Relaxed surfaces of Zr8C2O (C2/m)

Miller indices refer to the conventional cell with roughly a = 10.5 Å, b = 7.8 Å, c = 4.9 Å, beta = 91.0°. A slab's termination, or an adsorbate's site, needn't be the most stable one. Unless it was free, the lattice is the bulk crystal's, which may come from another functional.

A (001) slab with H added as an adsorbate (8 C, 1 H, 4 O and 32 Zr atoms), relaxed in r2SCAN with the first 23 atoms held:
45
Lattice="7.7419 0 0 0 10.4438 0 0 0 24.8764" pbc="T T F"
O 0 0.073 6.518
Zr 3.871 3.312 7.448
Zr 0 8.625 7.419
Zr 1.62 1 7.48
Zr 6.121 1 7.48
C 3.871 1.123 7.517
C 0 6.324 7.529
Zr 2.173 6.265 7.505
Zr 5.569 6.265 7.505
Zr 0 4.023 7.769
Zr 3.871 9.269 7.757
Zr 0 1.761 9.927
Zr 2.258 4.092 9.921
Zr 5.484 4.092 9.921
Zr 3.871 6.986 9.913
Zr 1.611 9.311 9.941
Zr 6.131 9.311 9.941
Zr 3.871 1.128 10.007
C 0 3.998 9.989
Zr 0 6.351 10.015
C 3.871 9.223 9.974
O 3.871 5.147 11.18
O 0 10.376 11.196
C 3.872 1.081 12.385
Zr 3.872 3.321 12.448
Zr 0.001 3.951 12.373
Zr 2.262 6.214 12.435
Zr 5.482 6.215 12.435
C 0 6.304 12.406
Zr 3.872 9.173 12.364
Zr 1.616 0.994 12.45
Zr 6.128 0.993 12.45
Zr 0.001 8.546 12.473
Zr 3.875 1.055 14.602
Zr 0.003 6.252 14.614
C 3.872 9.194 14.849
Zr 7.74 1.735 14.942
C 0.001 3.957 14.86
Zr 2.248 4.076 14.897
Zr 5.496 4.077 14.899
Zr 1.674 9.307 14.889
Zr 6.069 9.305 14.89
Zr 3.868 6.906 14.965
O 3.871 5.003 15.861
H 0 10.235 15.973

A (001) slab with H added as an adsorbate (8 C, 1 H, 4 O and 32 Zr atoms), relaxed in r2SCAN with the first 23 atoms held:
45
Lattice="7.7419 0 0 0 10.4438 0 0 0 24.8764" pbc="T T F"
O 0 0.073 6.518
Zr 3.871 3.312 7.448
Zr 0 8.625 7.419
Zr 1.62 1 7.48
Zr 6.121 1 7.48
C 3.871 1.123 7.517
C 0 6.324 7.529
Zr 2.173 6.265 7.505
Zr 5.569 6.265 7.505
Zr 0 4.023 7.769
Zr 3.871 9.269 7.757
Zr 0 1.761 9.927
Zr 2.258 4.092 9.921
Zr 5.484 4.092 9.921
Zr 3.871 6.986 9.913
Zr 1.611 9.311 9.941
Zr 6.131 9.311 9.941
Zr 3.871 1.128 10.007
C 0 3.998 9.989
Zr 0 6.351 10.015
C 3.871 9.223 9.974
O 3.871 5.147 11.18
O 0 10.376 11.196
C 3.871 1.075 12.408
Zr 0 3.959 12.377
Zr 2.259 6.215 12.44
Zr 5.483 6.215 12.44
C 0 6.291 12.395
Zr 0 8.52 12.413
Zr 3.871 9.169 12.363
Zr 1.611 0.977 12.469
Zr 6.131 0.977 12.469
Zr 3.871 3.317 12.457
Zr 3.871 1.031 14.624
Zr 0 6.302 14.64
Zr 0 1.783 14.936
C 0 3.965 14.859
Zr 2.246 4.087 14.897
Zr 5.496 4.087 14.897
Zr 1.663 9.165 14.852
C 3.871 9.203 14.866
Zr 6.079 9.165 14.852
Zr 3.871 6.892 14.952
H 0 8.162 15.827
O 3.871 5.001 15.865

A (001) slab with N added as an adsorbate (8 C, 1 N, 4 O and 32 Zr atoms), relaxed in r2SCAN with the first 23 atoms held:
45
Lattice="7.7419 0 0 0 10.4438 0 0 0 24.8764" pbc="T T F"
O 0 0.073 6.518
Zr 3.871 3.312 7.448
Zr 0 8.625 7.419
Zr 1.62 1 7.48
Zr 6.121 1 7.48
C 3.871 1.123 7.517
C 0 6.324 7.529
Zr 2.173 6.265 7.505
Zr 5.569 6.265 7.505
Zr 0 4.023 7.769
Zr 3.871 9.269 7.757
Zr 0 1.761 9.927
Zr 2.258 4.092 9.921
Zr 5.484 4.092 9.921
Zr 3.871 6.986 9.913
Zr 1.611 9.311 9.941
Zr 6.131 9.311 9.941
Zr 3.871 1.128 10.007
C 0 3.998 9.989
Zr 0 6.351 10.015
C 3.871 9.223 9.974
O 3.871 5.147 11.18
O 0 10.376 11.196
Zr 1.601 0.893 12.434
C 3.856 1.089 12.392
Zr 3.687 3.325 12.427
Zr 0.122 3.97 12.36
Zr 5.5 6.122 12.373
C 7.739 6.3 12.402
Zr 3.974 9.19 12.366
Zr 6.118 1.095 12.521
Zr 2.273 6.304 12.484
Zr 7.602 8.545 12.491
Zr 3.777 1.066 14.628
Zr 7.66 6.244 14.624
Zr 1.825 9.067 14.785
N 5.924 1.412 14.907
Zr 5.564 3.774 14.886
C 0.068 3.986 14.89
Zr 2.351 4.251 14.917
C 4.004 9.222 14.858
Zr 0.274 1.82 14.982
Zr 4.286 6.907 14.95
Zr 6.131 9.594 14.956
O 4.098 5.004 15.813

A (001) slab (8 C, 4 O and 32 Zr atoms), relaxed in r2SCAN with the first 23 atoms held:
44
Lattice="7.7419 0 0 0 10.4438 0 0 0 24.8764" pbc="T T F"
O 0 0.073 6.518
Zr 3.871 3.312 7.448
Zr 0 8.625 7.419
Zr 1.62 1 7.48
Zr 6.121 1 7.48
C 3.871 1.123 7.517
C 0 6.324 7.529
Zr 2.173 6.265 7.505
Zr 5.569 6.265 7.505
Zr 0 4.023 7.769
Zr 3.871 9.269 7.757
Zr 0 1.761 9.927
Zr 2.258 4.092 9.921
Zr 5.484 4.092 9.921
Zr 3.871 6.986 9.913
Zr 1.611 9.311 9.941
Zr 6.131 9.311 9.941
Zr 3.871 1.128 10.007
C 0 3.998 9.989
Zr 0 6.351 10.015
C 3.871 9.223 9.974
O 3.871 5.147 11.18
O 0 10.376 11.196
C 3.871 1.082 12.387
Zr 3.875 3.319 12.45
Zr 7.738 3.953 12.371
Zr 2.26 6.21 12.432
Zr 5.482 6.216 12.439
C 0 6.301 12.402
Zr 3.866 9.172 12.362
Zr 1.613 0.991 12.457
Zr 6.128 0.984 12.455
Zr 0.007 8.539 12.463
Zr 3.872 1.057 14.607
Zr 0.008 6.255 14.618
C 3.866 9.198 14.847
Zr 7.733 1.769 14.929
C 7.74 3.958 14.858
Zr 2.249 4.074 14.896
Zr 5.491 4.09 14.897
Zr 1.694 9.265 14.875
Zr 6.039 9.255 14.869
Zr 3.852 6.898 14.958
O 3.864 5.006 15.859

A (001) slab (12 C, 6 O and 48 Zr atoms), relaxed in r2SCAN:
66
Lattice="6.5002 0 0 -2.7206 12.4388 0 0 0 29.8145" pbc="T T F"
O -2.629 12.395 7.756
Zr -0.194 1.807 8.702
Zr 0.465 4.942 8.721
Zr 1.656 8.118 8.716
Zr 2.39 11.212 8.662
Zr -0.884 11.724 8.727
C 5.127 3.73 8.763
Zr 3.865 5.519 8.831
C 0.472 9.945 8.766
Zr 3.229 2.452 9.02
Zr -1.416 8.647 9.004
Zr 4.598 0.587 11.181
Zr 1.383 1.111 11.175
C 3.221 2.386 11.239
Zr 1.983 4.279 11.2
Zr -0.052 6.8 11.166
Zr 3.229 7.366 11.175
C -1.412 8.613 11.243
Zr 0.516 9.947 11.249
Zr 3.861 10.503 11.213
Zr 5.145 3.727 11.264
O 1.813 6.18 12.427
O 3.723 12.4 12.436
Zr 3.704 5.509 13.621
Zr -0.91 11.728 13.642
Zr -0.205 1.868 13.663
Zr 3.209 2.4 13.656
C 5.088 3.75 13.709
Zr 0.386 5.025 13.72
Zr 1.677 8.085 13.659
Zr -1.409 8.625 13.655
C 0.474 9.971 13.706
Zr 2.269 11.243 13.721
Zr 1.332 1.067 16.094
C 3.13 2.342 16.105
Zr 3.228 7.288 16.094
C -1.477 8.56 16.109
Zr 4.514 0.583 16.193
Zr 5.01 3.692 16.159
Zr 1.924 4.224 16.152
Zr -0.093 6.803 16.173
Zr 0.407 9.906 16.159
Zr 3.821 10.446 16.155
O 1.774 6.131 17.378
O 3.685 12.351 17.387
Zr -0.265 1.813 18.615
Zr 3.073 2.365 18.55
C 4.997 3.706 18.576
Zr 0.335 4.982 18.64
Zr 3.62 5.505 18.634
Zr 1.636 8.028 18.602
Zr -1.518 8.584 18.566
C 0.409 9.918 18.571
Zr 2.269 11.165 18.64
Zr -0.951 11.731 18.649
Zr 4.989 3.641 20.795
Zr 0.413 9.884 20.81
Zr 4.354 0.573 20.984
C -1.474 8.586 21.048
Zr 1.254 1.15 21.093
C 3.091 2.363 21.051
Zr 1.912 4.285 21.113
Zr -0.119 6.807 21.087
Zr 3.841 10.413 21.099
Zr 3.108 7.319 21.152
O 1.626 6.136 22.058

A (001) slab (6 C, 3 O and 24 Zr atoms), relaxed in r2SCAN with the first 11 atoms held:
33
Lattice="6.5002 0 0 -1.8898 6.2194 0 0 0 28.6252" pbc="T T F"
O -1.833 6.177 12.438
Zr 0.174 1.907 13.627
Zr 2.837 5.498 13.627
Zr 3.284 2.384 13.658
C 1.424 3.763 13.7
Zr -0.347 5.076 13.727
Zr 5.129 1.016 16.088
C 3.358 2.329 16.114
Zr 1.945 0.594 16.187
Zr 1.498 3.708 16.156
Zr 4.608 4.186 16.187
O 6.455 0.033 7.752
Zr 0.173 1.899 8.7
Zr -0.409 5.121 8.653
Zr 2.844 5.502 8.7
C 1.431 3.758 8.755
Zr 3.252 2.408 9.021
Zr 1.875 0.612 11.197
Zr 5.08 1.053 11.168
C 3.282 2.385 11.237
Zr 1.394 3.785 11.239
Zr 4.57 4.248 11.197
O -1.784 6.141 17.389
Zr 0.216 1.848 18.633
Zr 3.379 2.314 18.553
C 1.498 3.708 18.58
Zr -0.296 5.038 18.645
Zr 2.905 5.476 18.633
Zr 1.528 3.686 20.821
C 3.372 2.319 21.049
Zr 2.025 0.585 21.063
Zr 5.16 0.993 21.092
Zr 4.64 4.112 21.063

A (110) slab (8 C, 4 O and 32 Zr atoms), relaxed in r2SCAN:
44
Lattice="8.1178 0 0 -2.2003 7.9086 0 0 0 27.4384" pbc="T T F"
O 5.636 7.797 7.721
Zr 5.845 0.048 8.172
Zr 0.691 4.255 8.186
Zr 6.21 6.04 8.666
Zr 3.332 2.227 8.763
Zr 0.555 1.123 9.242
Zr 3.495 5.061 9.446
C 4.717 0.97 9.857
C -0.396 4.907 9.889
Zr 6.285 2.901 9.997
Zr 1.067 6.915 10.06
C -0.308 1.782 11.243
Zr 1.138 3.771 11.235
Zr 4.084 7.729 11.22
C 2.614 5.77 11.332
Zr 3.85 1.713 11.829
Zr -1.339 5.651 11.815
Zr 1.166 0.651 12.438
Zr 4.111 4.626 12.521
Zr 6.691 2.5 13.071
Zr 1.501 6.503 13.104
O 4.45 2.756 13.726
O -0.757 6.723 13.712
Zr 2.192 2.976 14.335
Zr 5.12 6.979 14.368
Zr -0.417 4.853 14.918
Zr 4.727 0.92 15
Zr 5.033 3.828 15.623
Zr -0.157 7.766 15.609
C 1.079 3.709 16.107
Zr -0.39 1.75 16.218
Zr 2.555 5.708 16.203
C 4.002 7.697 16.195
Zr 2.627 2.564 17.378
Zr 5.526 6.577 17.441
C 4.089 4.572 17.549
C 1.176 0.6 17.581
Zr 0.198 4.418 17.992
Zr 5.338 0.448 18.197
Zr 0.362 7.252 18.675
Zr 5.601 3.439 18.773
Zr 0.048 1.522 19.266
Zr 3.002 5.223 19.252
O 6.175 1.682 19.717

A (111) slab (6 C, 3 O and 24 Zr atoms), relaxed in r2SCAN:
33
Lattice="6.5002 0 0 -1.947 7.9747 0 0 0 26.1235" pbc="T T F"
Zr 0.102 3.823 7.682
Zr 3.161 4.091 8.124
Zr 1.79 1.39 8.672
C 1.325 5.204 8.799
Zr 5.062 1.695 8.939
O 6.474 0.039 9.139
Zr -0.5 6.357 9.434
Zr 2.718 6.68 9.687
C 3.231 2.657 9.801
Zr 1.334 3.718 10.718
Zr 4.523 4.151 10.916
Zr 0.122 0.778 11.362
Zr 3.222 1.139 11.66
Zr -0.065 6.174 12.498
C 1.366 2.192 12.593
Zr 3.127 6.539 12.717
O 4.61 4.884 13.062
Zr -0.406 3.228 13.406
C 1.355 7.575 13.531
Zr 2.786 3.593 13.625
Zr 1.445 0.653 14.463
Zr 4.545 1.015 14.761
Zr 4.697 5.616 15.207
Zr 1.387 6.049 15.405
C -0.51 7.11 16.322
Zr 0.003 3.087 16.436
Zr 3.221 3.41 16.69
O 4.693 1.754 16.984
Zr 6.106 0.098 17.185
C 1.396 4.563 17.324
Zr 2.878 0.402 17.451
Zr -0.441 5.676 17.999
Zr 2.619 5.944 18.441

A (100) slab (4 C, 2 O and 16 Zr atoms), relaxed in r2SCAN:
22
Lattice="4.9387 0 0 0 7.7419 0 0 0 23.8817" pbc="T T F"
Zr 3.662 0 7.551
C 1.267 3.871 8.119
Zr 1.209 1.682 8.277
Zr 3.736 3.871 8.33
Zr 1.209 6.06 8.277
O 4.922 0 9.301
Zr 3.754 1.639 10.401
Zr 3.754 6.103 10.401
Zr 1.242 3.871 10.521
C 3.692 3.871 10.543
Zr 1.304 0 11.138
Zr 3.71 3.871 12.744
C 1.322 0 13.338
Zr 3.772 0 13.361
Zr 1.26 2.232 13.481
Zr 1.26 5.51 13.481
O 0.092 3.871 14.581
Zr 1.278 0 15.552
Zr 3.805 2.189 15.605
Zr 3.805 5.553 15.605
C 3.747 0 15.763
Zr 1.352 3.871 16.331
